Relaxed surfaces of LaAc3O9 (P-1)

Miller indices refer to the conventional cell with roughly a = 8.6 Å, b = 8.2 Å, c = 6.8 Å, alpha = 96.9°, beta = 90.4°, gamma = 121.2°. A slab's termination, or an adsorbate's site, needn't be the most stable one. Unless it was free, the lattice is the bulk crystal's, which may come from another functional.

A (20-1) slab (24 Ac, 8 La and 72 O atoms), relaxed in r2SCAN:
104
Lattice="8.2522 0 0 2.2148 14.9085 0 0 0 28.9059" pbc="T T F"
O 7.89 8.913 7.764
O 2.649 2.363 8.665
O 6.838 2.493 8.721
O 7.931 10.083 8.666
O 10.152 13.843 8.696
O 3.75 9.827 8.76
O 5.726 13.788 8.896
O 4.806 6.232 9.023
O 8.902 6.193 9.19
Ac 1.694 8.606 9.245
Ac 4.746 1.316 9.259
Ac 5.848 8.719 9.317
La 0.604 1.293 9.373
Ac 2.674 4.558 9.591
Ac 3.812 12.118 9.591
O 9.156 14.51 9.575
La 6.853 4.536 9.702
Ac 7.809 12.351 9.728
O 3.833 6.945 9.913
O 4.845 14.475 9.894
O 7.914 6.929 10.023
O 0.626 3.452 10.479
O 4.729 3.525 10.534
O 9.827 10.978 10.454
O 5.875 11.09 10.541
O 10.017 12.305 11.058
O 7.181 14.443 11.232
O 1.891 8.27 11.72
O 0.786 0.738 11.804
O 5.073 0.888 11.791
O 6.051 8.308 11.776
O 7.143 4.773 12.118
O 2.757 4.776 12.195
O 4.097 12.152 12.376
Ac 3.983 7.149 12.548
La 8.097 7.155 12.608
O 7.996 12.126 12.582
Ac 9.322 14.35 12.637
Ac 5.114 14.554 12.714
Ac 0.827 3.043 12.892
O 6.138 5.491 12.918
La 6.05 10.446 12.902
Ac 1.889 10.457 12.947
Ac 4.841 3.265 12.986
O 1.81 5.47 13.11
O 3.18 12.819 13.342
O 7.027 12.808 13.46
O 8.094 9.271 13.709
O 6.874 1.837 13.772
O 2.915 1.955 13.813
O 3.965 9.359 13.793
O 7.026 3.164 14.388
O 4.142 5.37 14.518
O 8.253 6.579 15.093
O 4.295 6.697 15.134
O 9.419 14.084 15.113
O 5.29 14.172 15.197
O 6.356 10.635 15.446
O 1.951 10.624 15.564
O 1.106 3.065 15.796
Ac 6.328 5.269 15.92
O 5.031 3.043 15.988
Ac 2.089 5.491 16.014
Ac 3.242 12.986 15.959
La 7.333 12.997 16.004
Ac 8.27 8.889 16.192
La 3.072 1.38 16.298
Ac 4.061 9.093 16.269
O 5.388 11.317 16.324
Ac 7.186 1.386 16.357
O 9.287 11.291 16.53
O 8.411 3.759 16.711
O 4.025 3.762 16.788
O 5.118 0.227 17.13
O 6.095 7.646 17.114
O 2.13 7.796 17.102
O 1.025 0.264 17.186
O 6.202 9 17.674
O 3.366 11.138 17.848
O 6.44 5.009 18.372
O 2.291 5.082 18.427
O 7.508 12.353 18.365
O 3.557 12.465 18.452
O 3.254 1.606 18.883
O 7.335 1.59 18.993
O 8.539 8.968 19.012
La 4.315 3.999 19.204
Ac 5.574 11.092 19.178
Ac 8.494 3.976 19.315
O 4.227 8.933 19.331
Ac 9.571 11.325 19.314
La 2.313 7.242 19.533
Ac 6.423 7.219 19.647
Ac 7.535 14.724 19.589
O 2.267 2.342 19.716
Ac 3.437 14.837 19.661
O 6.363 2.303 19.883
O 7.657 9.655 20.01
O 9.633 13.616 20.146
O 4.331 6.042 20.185
O 8.519 6.171 20.241
O 3.232 9.6 20.21
O 5.452 13.36 20.24
O 5.493 14.529 21.142

A (2-21) slab (24 Ac, 8 La and 72 O atoms), relaxed in r2SCAN:
104
Lattice="8.2944 0 0 -2.1983 14.8904 0 0 0 28.865" pbc="T T F"
O 4.542 5.197 7.776
O 4.542 3.945 8.553
O 1.215 7.69 8.734
O -0.713 11.704 8.666
O 2.365 0.359 8.819
O 6.698 0.488 8.765
O 0.398 4.116 8.755
O 3.485 11.904 8.852
Ac 1.265 12.906 9.092
O 5.563 7.879 9.209
Ac 2.461 5.309 9.278
Ac 6.624 5.328 9.28
La 5.579 12.857 9.462
Ac -0.735 9.436 9.595
La 0.363 2.008 9.672
Ac 3.594 9.551 9.665
Ac 4.607 1.86 9.786
O 0.394 7.02 9.791
O -0.698 14.569 9.831
O 4.572 7.148 10.05
O 6.772 0.226 10.219
O 2.537 3.021 10.521
O 6.562 3.145 10.514
O 1.32 10.64 10.523
O 5.581 10.656 10.462
O 1.49 9.262 11.014
O 1.79 14.491 11.054
O 1.667 13.137 11.623
O 2.696 5.889 11.758
O 6.879 5.894 11.768
O 5.849 13.192 11.867
O 0.629 1.843 12.182
O -0.752 9.295 12.247
O 3.964 9.432 12.213
O 4.815 1.933 12.447
Ac 0.649 7.121 12.411
Ac -0.405 14.422 12.62
La 4.833 6.951 12.654
Ac 3.816 14.415 12.66
Ac 2.765 3.628 12.903
Ac 6.807 3.641 12.884
La 5.791 11.059 12.898
O 7.992 1.17 13.119
Ac 1.65 10.855 13.094
O 6.665 8.652 13.247
O 3.14 8.782 13.247
O 3.865 1.229 13.348
O 4.806 4.821 13.706
O -0.36 12.137 13.772
O 3.679 12.142 13.762
O 0.612 4.859 13.851
O 0.687 3.485 14.375
O 0.874 8.691 14.49
O 0.949 7.317 15.014
O 1.921 0.039 15.093
O 6.176 0.034 15.103
O 5.049 7.355 15.159
O 5.99 10.947 15.517
O 6.715 3.394 15.618
O 3.19 3.524 15.618
O 1.864 11.006 15.746
Ac -0.089 1.321 15.771
La 4.064 1.118 15.967
Ac -1.204 8.548 15.962
Ac 3.048 8.535 15.981
La 5.023 5.225 16.211
Ac -0.233 12.644 16.245
Ac 3.841 12.652 16.205
O 5.04 10.244 16.418
Ac 0.912 5.055 16.454
O 2.313 2.881 16.618
O 5.892 2.744 16.652
O 0.931 10.334 16.683
O 1.808 13.875 16.998
O 2.976 6.282 17.097
O 7.16 6.287 17.107
O 5.99 13.929 17.242
O 5.867 12.576 17.811
O 0.071 2.914 17.85
O 0.241 1.536 18.342
O -0.976 9.155 18.344
O 4.274 1.52 18.403
O 3.293 9.031 18.351
O 3.083 11.95 18.646
O 5.283 5.028 18.815
O 0.061 12.498 19.034
O 1.167 5.157 19.074
Ac 5.249 10.316 19.079
Ac 6.262 2.625 19.2
La 1.197 10.168 19.193
Ac 2.295 2.741 19.27
La 2.078 14.209 19.403
Ac 3.232 6.849 19.585
Ac -0.9 6.867 19.587
O 4.292 4.297 19.656
Ac -1.902 14.161 19.773
O 6.37 0.272 20.013
O -0.804 11.817 20.046
O 0.346 4.486 20.131
O 1.163 8.06 20.11
O 3.157 11.688 20.1
O 2.274 0.473 20.199
O 5.314 8.231 20.311
O 5.313 6.979 21.089

A (1-11) slab (12 Ac, 4 La and 36 O atoms), relaxed in r2SCAN:
52
Lattice="8.2944 0 0 -2.9773 9.613 0 0 0 27.6878" pbc="T T F"
O 4.684 4.418 7.847
O 4.696 5.77 8.381
O 4.684 3.469 8.987
O 0.531 3.431 9.145
Ac -1.348 4.939 9.368
Ac 2.453 4.932 9.392
O 0.571 6.38 9.49
O 6.954 0.118 10.557
O 2.428 0.209 10.585
La 0.479 1.916 10.789
Ac 4.624 1.875 10.925
O 2.603 3.242 11.246
O 6.681 3.221 11.217
O -1.58 6.293 11.454
O 2.832 6.331 11.455
Ac 0.588 7.651 11.491
O -1.439 9.403 11.711
O 3.009 9.51 11.664
La 4.794 7.682 11.911
O 3.905 0.251 13.017
O 0.661 2.686 13.213
Ac 2.746 4.629 13.318
Ac 6.8 4.6 13.282
O 4.83 2.871 13.378
O 4.799 5.991 13.749
O 0.596 6.092 13.684
O 5.056 8.873 13.939
O 0.965 8.772 14.004
O -0.292 2.38 14.309
Ac 1.793 0.622 14.369
Ac 6.033 0.651 14.406
O 3.877 2.564 14.475
O 0.634 5 14.671
La 5.061 7.182 15.777
O -1.448 5.354 16.024
O 3 5.461 15.977
Ac 0.972 7.213 16.197
O -1.271 8.533 16.233
O 3.141 8.57 16.234
O 1.935 2.009 16.441
O 6.151 2.03 16.471
Ac -0.086 3.376 16.763
La 4.059 3.335 16.899
O 2.11 5.041 17.103
O 5.878 5.133 17.131
O 0.99 8.484 18.197
Ac 2.085 0.319 18.296
Ac 5.886 0.311 18.32
O 4.007 1.82 18.543
O -0.146 1.782 18.701
O 5.159 9.094 19.307
O -0.146 0.833 19.841

A (001) slab (12 Ac, 4 La and 36 O atoms), relaxed in r2SCAN:
52
Lattice="8.2522 0 0 3.7754 7.3853 0 0 0 27.625" pbc="T T F"
O 3.238 3.333 7.709
O 5.183 7.011 8.003
O 9.361 6.978 8.192
O 7.448 3.259 8.263
Ac 3.476 0.801 8.6
La 7.639 0.824 8.694
Ac 5.381 4.625 8.662
Ac 9.402 4.602 8.834
O 3.306 3.289 9.197
O 7.31 5.943 9.95
O 1.381 1.835 10.009
O 5.632 2.058 9.964
O 3.463 5.996 9.955
O 8.606 1.331 10.946
O 4.64 1.459 10.905
O 6.343 5.345 10.913
O 10.711 5.45 10.894
O 8.689 4.066 11.509
Ac 2.625 2.792 12.006
Ac 6.648 2.775 12.228
Ac 8.562 6.563 12.24
La 4.413 6.538 12.267
O 4.582 4.089 12.82
O 2.704 0.432 12.854
O 6.834 0.389 12.941
O 8.819 4.063 12.979
O 2.428 2.847 14.646
O 4.413 6.521 14.684
O 6.665 2.821 14.805
O 8.543 6.478 14.771
Ac 2.685 0.346 15.385
La 6.834 0.371 15.358
Ac 4.6 4.134 15.397
Ac 8.622 4.118 15.619
O 2.559 2.843 16.116
O 8.788 1.459 16.731
O 4.905 1.564 16.712
O 6.607 5.451 16.72
O 10.893 5.579 16.679
O 9.866 5.075 17.616
O 7.784 0.913 17.67
O 3.938 0.967 17.675
O 5.615 4.851 17.661
O 7.941 3.62 18.428
Ac 1.845 2.308 18.791
La 3.609 6.085 18.931
Ac 5.866 2.284 18.963
Ac 7.772 6.108 19.025
O 3.799 3.65 19.362
O 5.661 7.317 19.433
O 9.84 7.284 19.622
O 8.009 3.577 19.916

A (20-1) slab (36 Ac, 12 La and 108 O atoms), relaxed in r2SCAN with the first 52 atoms held:
156
Lattice="8.2522 0 0 2.2148 14.9085 0 0 0 35.5682" pbc="T T F"
O 4.145 5.376 14.562
O 8.251 6.573 15.149
O 9.422 14.085 15.084
O 4.313 6.673 15.192
O 5.257 14.193 15.195
O 6.332 10.631 15.418
O 1.943 10.656 15.56
O 1.113 3.089 15.746
O 5.005 3.049 15.986
Ac 6.322 5.25 15.956
Ac 3.228 13.004 15.973
La 7.319 12.991 15.997
Ac 2.101 5.497 16.063
La 3.069 1.405 16.24
Ac 8.287 8.898 16.174
Ac 7.16 1.391 16.264
Ac 4.066 9.145 16.281
O 5.384 11.346 16.251
O 9.275 11.306 16.491
O 8.446 3.739 16.678
O 4.056 3.765 16.819
O 5.131 0.202 17.042
O 6.076 7.722 17.045
O 2.137 7.823 17.088
O 0.966 0.31 17.153
O 6.243 9.019 17.675
O 3.365 11.237 17.893
O 6.427 5.038 18.415
O 2.262 5.146 18.526
O 7.471 12.433 18.48
O 3.532 12.534 18.524
O 3.337 1.583 18.749
O 7.2 1.608 18.891
O 8.585 8.95 19.078
La 4.324 3.943 19.329
Ac 8.486 3.957 19.304
O 4.224 8.91 19.317
Ac 5.542 11.111 19.288
Ac 9.573 11.358 19.394
Ac 7.507 14.759 19.505
Ac 1.071 0.097 19.612
O 2.388 2.298 19.582
La 2.289 7.265 19.571
Ac 6.379 7.252 19.595
O 6.28 2.259 19.822
O 7.665 9.6 20.009
O 3.276 9.625 20.151
O 4.351 6.062 20.373
O 5.295 13.583 20.376
O 9.609 13.683 20.419
O 8.438 6.17 20.484
O 5.463 14.88 21.006
O 7.885 8.908 7.773
O 2.645 2.373 8.659
O 6.831 2.501 8.716
O 7.927 10.082 8.669
O 10.151 13.849 8.691
O 3.745 9.828 8.763
O 5.717 13.791 8.883
O 4.797 6.241 9.023
O 8.895 6.2 9.194
Ac 4.738 1.321 9.253
Ac 1.692 8.608 9.255
Ac 5.842 8.72 9.327
La 0.599 1.3 9.364
Ac 2.67 4.571 9.585
Ac 3.806 12.121 9.586
O 9.15 14.514 9.565
La 6.848 4.545 9.695
Ac 7.8 12.355 9.719
O 3.835 6.946 9.932
O 4.838 14.48 9.882
O 7.911 6.934 10.034
O 9.818 10.983 10.45
O 0.621 3.465 10.469
O 4.721 3.535 10.525
O 5.87 11.096 10.537
O 10.007 12.31 11.053
O 7.171 14.441 11.215
O 1.891 8.271 11.729
O 0.784 0.746 11.792
O 5.067 0.884 11.781
O 6.048 8.311 11.787
O 7.129 4.786 12.114
O 2.75 4.797 12.199
O 4.089 12.151 12.372
Ac 3.981 7.155 12.581
La 8.095 7.155 12.619
O 7.985 12.129 12.591
Ac 9.32 14.348 12.613
Ac 5.104 14.555 12.701
Ac 0.826 3.06 12.879
O 6.134 5.506 12.927
Ac 1.889 10.465 12.946
La 6.044 10.451 12.902
Ac 4.828 3.29 12.972
O 1.809 5.481 13.13
O 3.177 12.821 13.34
O 7.018 12.822 13.462
O 6.858 1.862 13.708
O 8.099 9.268 13.707
O 2.915 1.963 13.781
O 3.955 9.362 13.804
O 7.016 3.172 14.36
O 0.378 2.175 21.208
O 4.478 3.385 21.787
O 5.653 10.894 21.765
O 0.535 3.486 21.86
O 9.761 10.988 21.861
O 2.59 7.434 22.106
O 6.431 7.435 22.228
O 7.799 14.774 22.438
Ac 2.565 2.057 22.597
Ac 7.719 9.791 22.622
O 3.474 14.75 22.642
Ac 6.567 2.288 22.689
La 3.563 9.805 22.666
Ac 4.504 5.701 22.867
La 9.765 13.101 22.95
Ac 8.54 5.908 22.955
O 1.623 8.127 22.977
Ac 5.627 13.101 22.987
O 5.519 8.105 23.197
O 4.644 0.55 23.369
O 0.264 0.561 23.454
O 2.326 4.464 23.787
O 6.609 4.601 23.776
O 3.56 11.945 23.781
O 7.717 11.985 23.84
O 2.437 5.815 24.354
O 7.853 7.946 24.515
O 2.672 1.812 25.043
O 3.738 9.16 25.031
O 6.772 1.883 25.099
O 8.043 9.273 25.118
O 9.949 13.322 25.535
O 5.773 13.31 25.636
O 4.77 5.776 25.686
Ac 1.808 7.901 25.849
La 0.545 0.803 25.874
Ac 4.723 0.777 25.983
O 8.71 5.742 26.003
Ac 5.802 8.135 25.982
La 6.794 4.047 26.204
Ac 3.766 11.536 26.242
Ac 2.655 4.026 26.316
Ac 7.916 11.648 26.313
O 8.965 14.056 26.374
O 4.811 14.015 26.545
O 3.891 6.465 26.685
O 5.863 10.428 26.805
O 0.562 2.847 26.852
O 4.748 2.974 26.909
O 7.709 6.407 26.877
O 1.681 10.174 26.899
O 1.723 11.348 27.796

A (2-21) slab (36 Ac, 12 La and 108 O atoms), relaxed in r2SCAN with the first 52 atoms held:
156
Lattice="8.2944 0 0 -2.1983 14.8904 0 0 0 35.5014" pbc="T T F"
O 0.853 8.7 14.536
O 0.922 7.332 15.017
O 6.183 0.027 15.113
O 1.932 0.057 15.119
O 5.018 7.345 15.185
O 5.937 10.86 15.464
O 6.722 3.397 15.586
O 3.181 3.542 15.586
Ac -0.103 1.303 15.774
O 1.857 10.989 15.785
La 4.071 1.113 16.017
Ac -1.236 8.544 15.97
Ac 3.012 8.548 16.001
La 5.005 5.195 16.167
Ac -0.181 12.655 16.213
Ac 3.866 12.65 16.183
Ac 0.885 5.005 16.409
O 5.021 10.209 16.398
O 5.896 2.766 16.598
O 2.354 2.91 16.598
O 0.941 10.339 16.72
O 1.86 13.854 16.998
O 2.894 6.281 17.07
O 7.145 6.251 17.064
O 5.956 13.866 17.166
O 6.025 12.498 17.647
O 0.074 2.832 17.855
O 0.143 1.464 18.336
O 3.205 9.049 18.432
O -1.046 9.079 18.437
O 4.239 1.476 18.503
O 5.159 4.991 18.782
O 3.745 12.42 18.904
O 0.203 12.564 18.904
O 1.078 5.121 19.104
Ac 5.214 10.325 19.092
Ac 2.233 2.68 19.319
Ac 6.28 2.675 19.288
La 1.094 10.135 19.335
Ac -0.96 6.786 19.531
Ac 3.087 6.782 19.501
La 2.028 14.217 19.485
O 4.242 4.341 19.716
Ac 6.202 14.027 19.727
O 2.918 11.788 19.916
O -0.623 11.933 19.916
O 0.162 4.47 20.038
O 1.081 7.985 20.316
O 2.115 0.413 20.388
O 6.366 0.383 20.382
O 5.177 7.998 20.484
O 5.246 6.63 20.965
O 4.538 5.201 7.772
O 4.538 3.947 8.546
O 0.395 4.115 8.748
O 1.214 7.693 8.737
O -0.72 11.699 8.67
O 2.359 0.352 8.811
O 6.694 0.477 8.757
O 3.478 11.897 8.853
Ac 1.259 12.902 9.092
O 5.555 7.878 9.203
Ac 2.457 5.308 9.275
Ac 6.622 5.327 9.274
La 5.573 12.855 9.463
Ac -0.741 9.431 9.596
La 0.36 2.002 9.659
Ac 3.584 9.545 9.668
Ac 4.604 1.857 9.774
O 0.392 7.019 9.791
O -0.702 14.565 9.828
O 4.568 7.147 10.049
O 6.771 0.226 10.213
O 2.536 3.015 10.507
O 6.558 3.142 10.498
O 1.313 10.639 10.531
O 5.572 10.645 10.464
O 1.479 9.258 11.016
O 1.787 14.494 11.049
O 1.66 13.14 11.618
O 2.694 5.888 11.754
O 6.879 5.895 11.761
O 5.846 13.191 11.864
O 0.625 1.834 12.165
O 3.944 9.417 12.227
O -0.762 9.282 12.253
O 4.815 1.928 12.444
Ac 0.648 7.122 12.418
La 4.826 6.95 12.649
Ac -0.405 14.426 12.619
Ac 3.81 14.416 12.659
Ac 2.771 3.616 12.89
Ac 6.809 3.633 12.867
La 5.786 11.053 12.889
O 7.993 1.163 13.109
Ac 1.646 10.847 13.095
O 6.66 8.635 13.254
O 3.116 8.763 13.255
O 3.874 1.224 13.357
O 4.811 4.823 13.69
O -0.356 12.136 13.745
O 3.667 12.141 13.744
O 0.619 4.852 13.834
O 0.689 3.471 14.338
O 5.41 11.86 21.163
O 5.48 10.478 21.668
O 2.432 3.19 21.757
O 6.456 3.195 21.757
O 1.288 10.507 21.811
O 2.225 14.106 22.144
O 2.983 6.567 22.246
O -0.561 6.695 22.248
Ac 4.453 4.483 22.407
O -1.894 14.167 22.393
La 0.313 4.277 22.613
Ac -0.71 11.697 22.634
Ac 3.328 11.715 22.612
Ac 2.289 0.914 22.843
Ac 6.504 0.904 22.882
La 1.273 8.38 22.853
Ac 5.452 8.208 23.083
O 1.284 13.402 23.058
O 6.861 6.048 23.249
O 2.155 5.913 23.275
O 5.474 13.496 23.337
O 0.253 2.139 23.637
O -0.78 9.435 23.74
O 3.405 9.442 23.747
O 4.439 2.19 23.884
O 4.312 0.837 24.453
O 4.62 6.072 24.486
O 0.527 4.685 25.037
O 4.787 4.691 24.971
O -0.459 12.188 25.003
O 3.563 12.315 24.994
O 1.526 0.214 25.288
O 1.531 8.183 25.453
O 6.801 0.765 25.674
O 5.707 8.312 25.711
Ac 1.495 13.473 25.727
Ac 2.515 5.785 25.834
La 5.739 13.328 25.842
Ac 6.84 5.899 25.905
La 0.526 2.475 26.038
Ac -0.523 10.003 26.227
Ac 3.642 10.022 26.227
O 0.544 7.452 26.299
Ac 4.841 2.428 26.41
O 2.621 3.433 26.648
O 5.939 0.087 26.69
O -0.595 14.853 26.744
O 6.819 3.631 26.831
O 4.885 7.637 26.764
O 5.704 11.215 26.754
O 1.561 11.383 26.956
O 1.561 10.13 27.729
